Relaxed structures: P21/c LaTaO4(100) on Pnma YScO3(001)

1 cell of LaTaO4(100) on 1 of YScO3(001), with [010] along [100]; the film is strained by +2.8% and +1.1% in the plane and −1.6% along its normal. The learned potential PET-MAD placed the film on the substrate, for up to three pairs of terminations. DFT then relaxed up to 6 Å on each side of the interface, with the rest of the substrate held and the rest of the film rigid, and the same atoms of each slab alone.

The interface (12 La, 90 O, 14 Sc, 12 Ta and 14 Y atoms), relaxed in r2SCAN+rVV10:
142
Lattice="5.7148 0 0 0 7.8883 0 0 0 53.76" pbc="T T F"
O 2.092 0.181 7.074
O 2.09 3.762 7.07
O 0.326 5.915 7.339
Y 3.076 1.974 7.81
Y 2.609 5.918 7.842
Sc 0.224 3.983 7.854
Sc 0.224 7.848 7.86
O 5.346 1.972 8.106
O 4.062 4.486 8.927
O 4.067 7.343 8.929
O 1.082 4.363 9.617
O 1.086 7.458 9.617
O 2.532 1.971 9.885
Y 5.357 5.912 10.395
Sc 2.9 3.961 10.562
Sc 2.902 7.87 10.562
Y 0.382 1.973 10.672
O 3.196 5.916 11.263
O 4.611 0.572 11.601
O 4.612 3.376 11.601
O 1.756 0.532 12.234
O 1.756 3.413 12.234
O 0.326 5.916 12.557
Y 3.221 1.972 13.157
Sc 0 0 13.259
Sc 0 3.944 13.259
Y 2.494 5.916 13.362
O 5.389 1.972 13.961
O 3.959 4.476 14.285
O 3.959 7.357 14.285
O 1.102 4.476 14.943
O 1.102 7.357 14.943
O 2.531 1.972 15.266
Y 5.351 5.916 15.865
Sc 2.857 0 15.968
Sc 2.857 3.944 15.968
Y 0.364 1.972 16.07
O 3.183 5.916 16.67
O 4.613 0.532 16.993
O 4.613 3.413 16.993
O 1.756 0.532 17.651
O 1.756 3.413 17.651
O 0.326 5.916 17.974
Y 3.221 1.972 18.574
Sc 0 0 18.676
Sc 0 3.944 18.676
Y 2.494 5.916 18.779
O 5.389 1.972 19.378
O 3.959 4.476 19.701
O 3.959 7.357 19.701
O 1.169 4.533 20.306
O 1.137 7.365 20.34
O 2.543 1.963 20.749
Y 5.349 5.925 21.269
Sc 2.844 3.947 21.357
Sc 2.86 7.872 21.391
Y 0.354 1.87 21.531
O 4.774 3.637 22.14
O 3.177 5.9 22.111
O 4.753 0.209 22.234
O 1.73 0.483 23.116
O 1.795 3.482 23.141
O 0.398 5.894 23.538
Sc 5.608 3.906 23.872
Sc 5.576 7.851 24.06
Y 3.046 1.989 24.226
O 5.314 1.951 24.184
Y 2.584 5.933 24.171
O 3.661 7.753 24.928
O 3.877 4.224 24.971
O 0.067 6.704 26.282
O 2.382 2.151 26.384
O 2.605 5.954 26.732
O 5.26 1.983 26.954
La 3.844 0.124 27.203
La 3.991 4.089 27.234
O 0.776 4.169 27.771
Ta 1.034 6.172 27.798
Ta 1.138 2.168 27.882
O 1.485 0.207 28.146
O 4.907 6.291 28.757
O 2.991 2.531 28.877
O 2.157 5.828 29.525
O 0.189 2.041 29.634
O 3.652 0.302 30.378
Ta 4.077 2.245 30.477
O 4.389 4.255 30.471
Ta 3.878 6.162 30.461
La 1.232 0.383 31.731
O 2.616 2.47 31.704
La 1.018 4.326 31.728
O 5.348 6.416 31.705
O 5.305 2.176 32.054
O 2.658 6.118 32.052
O 2.45 0.514 33.739
O 5.516 4.46 33.738
O 5.477 0.216 34.091
La 4.085 2.304 34.064
O 2.487 4.159 34.088
La 3.879 6.248 34.06
Ta 1.224 0.353 35.33
O 0.651 2.411 35.348
Ta 1.026 4.299 35.328
O 1.598 6.354 35.346
O 2.998 0.963 36.185
O 4.966 4.907 36.184
O 0.143 0.206 36.958
O 2.108 4.153 36.956
Ta 4.078 0.8 37.816
O 4.446 2.698 37.803
Ta 3.888 4.746 37.815
O 3.519 6.643 37.802
O 2.616 0.944 39.053
La 1.018 2.8 39.077
O 5.348 4.889 39.053
La 1.232 6.745 39.08
O 5.305 0.65 39.403
O 2.658 4.592 39.4
O 5.516 2.933 41.087
O 2.45 6.876 41.088
La 4.085 0.777 41.412
O 2.487 2.632 41.436
La 3.879 4.722 41.409
O 5.477 6.578 41.439
O 0.673 0.875 42.736
Ta 1.016 2.821 42.68
O 1.575 4.818 42.73
Ta 1.236 6.764 42.681
O 5.027 3.287 43.626
O 2.938 7.232 43.625
O 2.151 2.601 44.252
O 0.103 6.541 44.256
O 4.37 1.052 45.246
O 3.596 4.997 45.251
Ta 3.931 3.041 45.369
Ta 4.038 6.984 45.367
La 1.081 1.134 45.916
La 1.175 5.08 45.93
O 5.521 3.185 46.387
O 2.448 7.131 46.387
O 2.611 2.864 46.703
O 5.352 6.809 46.707

The strained slab of P21/c LaTaO4(100) alone (12 La, 48 O and 12 Ta atoms), relaxed in r2SCAN+rVV10:
72
Lattice="5.7148 0 0 0 7.8883 0 0 0 33.6" pbc="T T F"
O 2.494 2.236 6.675
O 5.454 6.18 6.673
O 5.309 1.91 6.997
O 2.639 5.854 6.994
La 3.906 0.04 7.418
La 4.041 3.984 7.42
Ta 1.179 2.096 8.022
Ta 1.053 6.04 8.02
O 1.517 0.114 8.133
O 0.717 4.059 8.133
O 2.976 2.526 9.113
O 4.974 6.471 9.112
O 0.108 1.826 9.764
O 2.129 5.769 9.76
O 3.531 0.29 10.63
O 4.418 4.235 10.63
Ta 4.072 2.2 10.696
Ta 3.877 6.144 10.695
O 2.608 2.468 11.929
O 5.34 6.413 11.93
La 1.224 0.38 11.956
La 1.01 4.323 11.953
O 5.297 2.173 12.279
O 2.65 6.115 12.277
O 2.441 0.511 13.964
O 5.507 4.457 13.963
O 5.468 0.213 14.316
La 4.077 2.301 14.289
O 2.479 4.156 14.313
La 3.87 6.245 14.285
Ta 1.216 0.351 15.555
O 0.643 2.408 15.573
Ta 1.017 4.296 15.553
O 1.589 6.352 15.571
O 2.99 0.96 16.41
O 4.958 4.904 16.409
O 0.134 0.203 17.183
O 2.099 4.15 17.181
Ta 4.07 0.797 18.041
O 4.437 2.695 18.028
Ta 3.879 4.743 18.04
O 3.511 6.64 18.027
O 2.608 0.941 19.278
La 1.01 2.797 19.302
O 5.34 4.887 19.279
La 1.224 6.742 19.305
O 5.297 0.647 19.628
O 2.65 4.589 19.625
O 5.507 2.931 21.312
O 2.441 6.873 21.313
La 4.077 0.775 21.637
La 3.87 4.719 21.634
O 2.479 2.629 21.661
O 5.468 6.575 21.664
Ta 1.007 2.818 22.906
Ta 1.227 6.761 22.906
O 0.665 0.872 22.961
O 1.566 4.815 22.954
O 2.929 7.229 23.85
O 5.019 3.284 23.851
O 2.143 2.598 24.477
O 0.095 6.538 24.481
O 4.362 1.049 25.471
O 3.587 4.994 25.476
Ta 3.923 3.038 25.594
Ta 4.03 6.981 25.592
La 1.073 1.131 26.141
La 1.167 5.077 26.155
O 5.513 3.182 26.612
O 2.44 7.128 26.612
O 2.603 2.861 26.928
O 5.344 6.806 26.932
